Relaxed surfaces of InAsGe2 (I-42d)

Miller indices refer to the conventional cell with roughly a = 5.9 Å, c = 11.6 Å. A slab's termination, or an adsorbate's site, needn't be the most stable one. Unless it was free, the lattice is the bulk crystal's, which may come from another functional.

A (001) slab (12 As, 24 Ge and 12 In atoms), relaxed in r2SCAN with the first 24 atoms held:
48
Lattice="8.4505 0 0 0 8.4505 0 0 0 30.4035" pbc="T T F"
Ge 8.365 2.027 11.551
Ge 4.311 2.198 11.551
Ge 4.14 6.252 11.551
Ge 0.086 6.424 11.551
As 0 0 13.011
In 4.225 0 13.011
In 0 4.225 13.011
As 4.225 4.225 13.011
Ge 2.027 0.086 14.472
Ge 2.198 4.14 14.472
Ge 6.252 4.311 14.472
Ge 6.424 8.365 14.472
As 2.113 2.113 15.932
In 6.338 2.113 15.932
In 2.113 6.338 15.932
As 6.338 6.338 15.932
Ge 4.14 2.027 17.392
Ge 0.086 2.198 17.392
Ge 8.365 6.252 17.392
Ge 4.311 6.424 17.392
In 0 0 18.853
As 4.225 0 18.853
As 0 4.225 18.853
In 4.225 4.225 18.853
As 4.244 0.5 7.071
As 8.432 3.727 7.072
In 0.041 1.039 7.603
In 4.185 3.189 7.603
Ge 2.333 0.039 8.564
Ge 6.138 0.149 8.581
Ge 6.538 4.077 8.582
Ge 1.893 4.189 8.564
As 2.113 6.339 9.953
In 6.338 6.339 10.028
In 2.112 2.114 10.196
As 6.338 2.113 10.157
Ge 6.23 0.15 20.328
Ge 6.461 4.175 20.331
Ge 2.005 4.372 20.329
Ge 2.235 8.404 20.332
In 1.896 2.12 21.843
As 6.342 2.167 21.803
In 6.12 6.345 21.834
As 2.117 6.393 21.799
Ge 4.149 3.263 22.518
Ge 8.373 7.489 22.507
Ge 8.302 1.365 23.323
Ge 4.078 5.594 23.319

A (001) slab (12 As, 24 Ge and 12 In atoms), relaxed in r2SCAN:
48
Lattice="5.9754 0 0 0 11.9509 0 0 0 31.8638" pbc="T T F"
Ge 0.251 10.437 6.87
Ge 4.734 0.294 8.034
In 2.184 11.658 8.285
As 5.908 2.529 8.504
As 5.586 8.762 8.754
In 3.677 6.647 8.98
Ge 4.715 4.283 9.883
Ge 1.38 7.666 10.045
Ge 1.401 1.472 10.131
Ge 4.591 10.64 10.07
As 0.121 5.912 11.404
In 2.989 3.066 11.498
As 0.033 0.038 11.646
In 2.911 9.228 11.589
Ge 4.536 7.401 12.778
Ge 4.483 1.448 12.977
Ge 1.514 4.631 13.021
Ge 1.422 10.655 13.193
As 3.048 6.06 14.368
As 2.984 0.127 14.497
In 5.967 3.017 14.47
In 5.912 8.913 14.474
Ge 4.333 4.518 15.893
Ge 1.628 7.464 15.884
Ge 4.335 10.503 15.875
Ge 1.599 1.584 15.986
In 0.049 5.92 17.336
As 2.934 9.05 17.32
In 5.949 0.029 17.356
As 2.935 3.107 17.456
Ge 4.539 7.664 18.617
Ge 4.434 1.647 18.806
Ge 1.464 10.404 18.838
Ge 1.425 4.422 19.044
In 3.055 6.24 20.232
As 5.909 9.008 20.173
In 2.955 0.077 20.317
As 5.844 2.92 20.414
Ge 1.364 7.658 21.74
Ge 4.549 10.445 21.691
Ge 4.583 4.672 21.772
Ge 1.239 1.291 21.942
In 2.287 3.653 22.837
As 0.379 5.772 23.056
As 0.041 11.494 23.321
In 3.762 8.668 23.524
Ge 1.215 9.257 23.784
Ge 5.697 7.444 24.935

A (112) slab (6 As, 12 Ge and 6 In atoms), relaxed in r2SCAN with the first 8 atoms held:
24
Lattice="7.2092 0 0 0 8.4505 0 0 0 22.1124" pbc="T T F"
Ge 7.205 4.14 10.594
Ge 3.6 6.424 10.594
Ge 7.104 0.086 10.732
Ge 3.499 2.027 10.732
As 4.733 0 11.519
As 1.128 2.113 11.519
In 4.733 4.225 11.519
In 1.128 6.338 11.519
Ge 2.562 4.591 6.947
Ge 6.167 5.973 6.947
Ge 2.89 0.09 7.873
Ge 6.495 2.023 7.873
In 3.911 2.527 8.035
In 0.306 8.036 8.035
As 0.355 4.206 8.168
As 3.959 6.357 8.168
Ge 1.179 2.289 14.038
Ge 4.784 8.274 14.038
Ge 4.435 4.467 14.174
Ge 0.83 6.096 14.174
In 5.783 2.255 14.461
In 2.179 8.309 14.461
As 2.167 4.252 15.162
As 5.772 6.311 15.162

A (116) slab (12 As, 24 Ge and 12 In atoms), relaxed in r2SCAN with the first 16 atoms held:
48
Lattice="8.4505 0 0 0 13.957 0 0 0 23.6598" pbc="T T F"
In 0 6.282 10.707
As 4.225 6.282 10.707
In 2.113 13.261 10.707
As 6.338 13.261 10.707
Ge 2.027 1.911 11.113
Ge 0.086 8.89 11.113
Ge 6.424 1.756 11.185
Ge 4.14 8.734 11.185
As 0 2.445 12.475
In 4.225 2.445 12.475
As 2.113 9.423 12.475
In 6.338 9.423 12.475
Ge 4.311 5.052 12.881
Ge 6.252 12.031 12.881
Ge 8.365 4.897 12.953
Ge 2.198 11.875 12.953
As 4.816 0.098 7.11
Ge 0.233 2.886 7.104
As 5.747 7.077 7.11
Ge 1.88 9.864 7.104
In 7.537 0.467 7.591
In 3.026 7.446 7.591
Ge 4.421 2.177 8.266
Ge 6.142 9.155 8.266
As 2.103 2.987 8.863
As 0.01 9.966 8.863
In 6.723 3.374 8.954
In 3.84 10.353 8.954
Ge 2.219 5.515 9.326
Ge 6.223 6.05 9.281
Ge 8.344 12.494 9.326
Ge 4.34 13.028 9.281
As 6.303 5.513 14.253
In 2.043 5.731 14.252
As 4.26 12.492 14.253
In 0.07 12.709 14.252
Ge 4.24 0.979 14.712
Ge 0.363 1.332 14.724
Ge 6.323 7.957 14.712
Ge 1.75 8.311 14.724
In 6.46 2.066 15.65
In 4.104 9.044 15.65
Ge 3.258 3.954 15.746
Ge 7.305 10.932 15.746
As 2.36 1.703 16.162
As 8.203 8.681 16.162
Ge 5.579 4.413 16.442
Ge 4.984 11.391 16.442

A (101) slab (12 As, 24 Ge and 12 In atoms), relaxed in r2SCAN with the first 22 atoms held:
48
Lattice="7.2092 0 0 -2.2565 10.8763 0 0 0 30.2998" pbc="T T F"
In 4.733 1.128 11.825
In 0 6.566 11.825
Ge 3.6 3.418 12.49
Ge -1.133 8.856 12.49
In 1.128 2.769 13.155
In 3.605 8.207 13.155
Ge -0.105 4.972 13.928
Ge 2.371 10.41 13.928
As 4.733 4.411 14.485
As 0 9.849 14.485
Ge 1.023 1.042 15.15
Ge 3.499 6.481 15.15
As 5.861 0.614 15.815
As 1.128 6.052 15.815
Ge 4.728 2.771 16.372
Ge -0.005 8.209 16.372
In 2.256 2.255 17.145
In 4.733 7.694 17.145
Ge 1.123 4.546 17.81
Ge 3.6 9.984 17.81
In 5.861 3.897 18.475
In 1.128 9.335 18.475
Ge 1.721 6.804 7.42
In -0.813 7.321 8.261
In 3.98 2.265 8.446
Ge 4.827 9.55 8.357
Ge 2.061 4.412 8.533
As -0.41 3.122 9.007
As 2.555 8.543 9.114
Ge 1.263 10.706 9.755
Ge 5.903 5.254 9.866
As -1.157 10.381 10.448
As 3.524 4.999 10.574
Ge -0.002 1.707 11.021
Ge 2.458 7.142 11.125
Ge 4.622 6.088 19.123
Ge 2.21 0.738 19.309
As 2.301 5.537 19.725
As 7.03 0.073 19.85
Ge 5.68 2.121 20.487
Ge 1.027 7.527 20.566
As 5.746 6.981 21.097
As 3.363 1.64 21.338
Ge 2.679 4.052 21.726
Ge 5.227 9.416 21.885
In -0.214 3.84 22.158
In 3.067 7.83 22.362
Ge 4.671 5.474 22.938

A (114) slab (10 As, 20 Ge and 10 In atoms), relaxed in r2SCAN with the first 16 atoms held:
40
Lattice="8.4505 0 0 4.2253 10.2729 0 0 0 25.2489" pbc="T T F"
As 4.225 6.643 10.823
In 8.451 6.643 10.823
Ge 8.536 9.282 10.774
Ge 4.14 9.14 10.871
Ge 2.027 2.407 11.975
In 6.338 10.041 12.024
As 10.563 10.041 12.024
Ge 6.424 2.266 12.073
In 4.225 3.167 13.225
As 8.451 3.167 13.225
Ge 4.311 5.806 13.176
Ge 8.365 5.665 13.274
As 6.338 6.566 14.426
In 10.563 6.566 14.426
Ge 10.477 9.204 14.378
Ge 6.424 9.063 14.475
Ge 10.222 9.611 6.78
As 5.68 7.026 7.303
In 11.425 7.377 7.649
Ge 8.819 2.956 7.932
Ge 3.953 2.379 8.106
Ge 6.005 9.262 8.157
In 7.925 0.403 8.394
As 8.375 10.132 8.468
Ge 6.233 5.965 9.441
In 6.363 3.126 9.474
As 2.146 3.242 9.678
Ge 10.657 5.727 9.656
Ge 8.572 2.395 15.627
In 4.287 10.05 15.627
Ge 3.975 2.137 15.682
As 8.476 9.921 15.666
In 6.191 3.274 16.423
Ge 10.587 5.345 16.817
Ge 5.978 5.874 16.843
As 2.065 2.893 17.048
Ge 11.478 8.612 17.4
In 8.409 6.656 17.55
Ge 9.153 9.146 18.001
As 3.934 6.454 18.138

A (114) slab (10 As, 20 Ge and 10 In atoms), relaxed in r2SCAN with the first 16 atoms held:
40
Lattice="8.4505 0 0 4.2253 10.2729 0 0 0 25.2489" pbc="T T F"
As 4.225 6.643 10.823
In 8.451 6.643 10.823
Ge 8.536 9.282 10.774
Ge 4.14 9.14 10.871
Ge 2.027 2.407 11.975
In 6.338 10.041 12.024
As 10.563 10.041 12.024
Ge 6.424 2.266 12.073
In 4.225 3.167 13.225
As 8.451 3.167 13.225
Ge 4.311 5.806 13.176
Ge 8.365 5.665 13.274
As 6.338 6.566 14.426
In 10.563 6.566 14.426
Ge 10.477 9.204 14.378
Ge 6.424 9.063 14.475
Ge 10.249 9.588 6.78
As 5.691 7.009 7.292
In 11.44 7.356 7.657
Ge 8.726 2.983 7.99
Ge 6.032 9.251 8.115
Ge 4.008 2.372 8.153
In 7.948 0.392 8.407
As 8.405 10.116 8.463
Ge 6.235 5.982 9.449
In 6.362 3.14 9.49
As 2.136 3.207 9.651
Ge 10.657 5.701 9.656
Ge 8.575 2.4 15.629
In 4.287 10.056 15.622
Ge 3.973 2.139 15.681
As 8.472 9.926 15.664
In 6.192 3.272 16.431
Ge 10.591 5.36 16.828
Ge 5.98 5.873 16.844
As 2.069 2.905 17.044
Ge 11.48 8.62 17.4
In 8.41 6.674 17.561
Ge 9.158 9.166 18.006
As 3.939 6.463 18.141

A (100) slab (16 As, 32 Ge and 16 In atoms), relaxed in r2SCAN:
64
Lattice="11.6825 0 0 0 11.9509 0 0 0 26.2909" pbc="T T F"
Ge 10.924 0.802 7.192
Ge 3.679 2.186 7.192
Ge 2.211 3.734 8.516
As 2.985 6.126 8.541
As 11.618 8.813 8.541
Ge 0.71 11.204 8.516
In 5.744 3.103 8.681
In 8.86 11.835 8.681
As 2.993 0.307 8.785
As 11.61 2.681 8.785
In 7.879 5.068 8.822
In 6.724 9.871 8.822
Ge 1.46 7.469 9.982
Ge 10.15 4.288 10.07
Ge 7.302 7.469 10.129
Ge 4.454 10.651 10.07
Ge 7.302 1.494 10.175
Ge 4.427 4.892 10.181
Ge 10.176 10.047 10.181
Ge 1.46 1.494 10.351
In 11.67 5.947 11.522
In 2.933 8.992 11.522
In 3.04 3.176 11.641
In 11.563 11.762 11.641
As 5.893 0.03 11.656
As 8.71 2.957 11.656
As 5.863 6.166 11.731
As 8.74 8.773 11.731
Ge 7.25 4.479 13.032
Ge 7.354 10.46 13.032
Ge 4.447 1.506 13.099
Ge 10.156 1.482 13.099
Ge 4.315 7.482 13.192
Ge 10.289 7.457 13.192
Ge 1.408 4.485 13.259
Ge 1.512 10.454 13.259
As 2.899 0.191 14.559
As 0.022 2.797 14.559
As 2.868 6.006 14.635
As 0.052 8.933 14.635
In 8.881 5.787 14.65
In 5.722 9.152 14.65
In 5.829 3.017 14.768
In 8.774 11.922 14.768
Ge 7.302 7.469 15.94
Ge 10.268 4.071 16.11
Ge 1.46 7.469 16.116
Ge 4.335 10.867 16.11
Ge 1.46 1.494 16.162
Ge 4.308 4.675 16.221
Ge 10.295 10.263 16.221
Ge 7.302 1.494 16.309
In 2.038 3.896 17.468
As 5.769 6.282 17.506
As 8.834 8.656 17.506
In 0.882 11.043 17.468
In 11.585 5.86 17.61
In 3.018 9.079 17.61
As 5.777 0.151 17.75
As 8.827 2.837 17.75
Ge 8.052 5.229 17.774
Ge 6.551 9.71 17.774
Ge 9.52 6.778 19.099
Ge 5.083 8.161 19.099

A (111) slab (24 As, 48 Ge and 24 In atoms), relaxed in r2SCAN with the first 36 atoms held:
96
Lattice="8.4505 0 0 0 24.8463 0 0 0 26.2601" pbc="T T F"
In 2.113 2.028 11.143
As 6.338 2.028 11.143
As 2.113 14.451 11.143
In 6.338 14.451 11.143
Ge 6.252 9.642 11.559
Ge 2.027 22.065 11.559
Ge 2.198 9.584 11.721
Ge 6.424 22.007 11.721
In 0 10.986 12.137
As 4.225 10.986 12.137
As 0 23.409 12.137
In 4.225 23.409 12.137
Ge 0.086 6.177 12.553
Ge 4.311 18.6 12.553
Ge 4.14 6.119 12.714
Ge 8.365 18.542 12.714
As 2.113 7.521 13.13
In 6.338 7.521 13.13
In 2.113 19.944 13.13
As 6.338 19.944 13.13
Ge 6.252 2.712 13.546
Ge 2.027 15.135 13.546
Ge 2.198 2.654 13.707
Ge 6.424 15.077 13.707
In 0 4.056 14.123
As 4.225 4.056 14.123
As 0 16.479 14.123
In 4.225 16.479 14.123
Ge 4.311 11.67 14.539
Ge 0.086 24.093 14.539
Ge 8.365 11.612 14.701
Ge 4.14 24.035 14.701
As 2.113 0.591 15.117
In 6.338 0.591 15.117
In 2.113 13.014 15.117
As 6.338 13.014 15.117
Ge 3.598 23.654 7.024
As 1.072 2.975 7.249
Ge 6.108 10.984 7.407
In 1.418 0.336 7.759
In 6.962 2.78 7.884
As 7.592 12.978 8.002
As 5.275 0.461 8.14
In 3.757 12.029 8.25
Ge 7.332 7.31 8.323
Ge 1.116 11.681 8.361
Ge 7.453 24.15 8.462
Ge 5.091 20.028 8.55
As 3.348 21.639 8.599
In 0.937 9.037 8.666
As 5.707 9.16 9.236
In 7.208 21.601 9.187
Ge 3.038 16.229 9.403
Ge 1.587 4.035 9.45
Ge 3.336 8.297 9.55
Ge 1.268 20.776 9.555
In 1.113 18.095 9.848
Ge 6.069 4.257 9.888
In 3.665 5.642 10.108
As 8.149 5.605 10.135
As 4.85 18.042 10.212
Ge 0.169 12.998 10.384
Ge 4.392 0.699 10.454
Ge 7.154 17.089 10.499
Ge 8.325 0.492 10.584
Ge 4.104 13.054 10.678
Ge 2.014 8.23 15.504
Ge 6.31 20.779 15.525
Ge 6.276 7.939 15.779
Ge 2.213 20.381 15.755
As 8.345 9.387 15.96
As 4.183 21.955 16.104
In 4.237 9.613 16.224
In 0.131 22.022 16.162
Ge 4.356 4.732 16.565
Ge 0.231 17.208 16.571
Ge 8.182 4.497 16.748
In 1.941 5.862 16.669
Ge 4.084 17.076 16.693
In 6.304 18.432 16.688
As 6.303 6.007 17.392
Ge 0.293 11.369 17.4
As 2.18 18.508 17.378
In 0.089 14.724 17.549
Ge 1.88 1.101 17.582
Ge 6.557 1.162 17.713
In 4.24 2.333 17.695
Ge 2.793 11.466 17.652
Ge 6.218 13.328 17.672
Ge 2.599 13.843 17.895
As 4.545 15.201 18.209
As 0.016 2.579 18.335
In 1.943 23.352 18.497
Ge 4.572 22.142 18.616
As 6.404 23.835 18.81
Ge 7.928 21.952 18.856
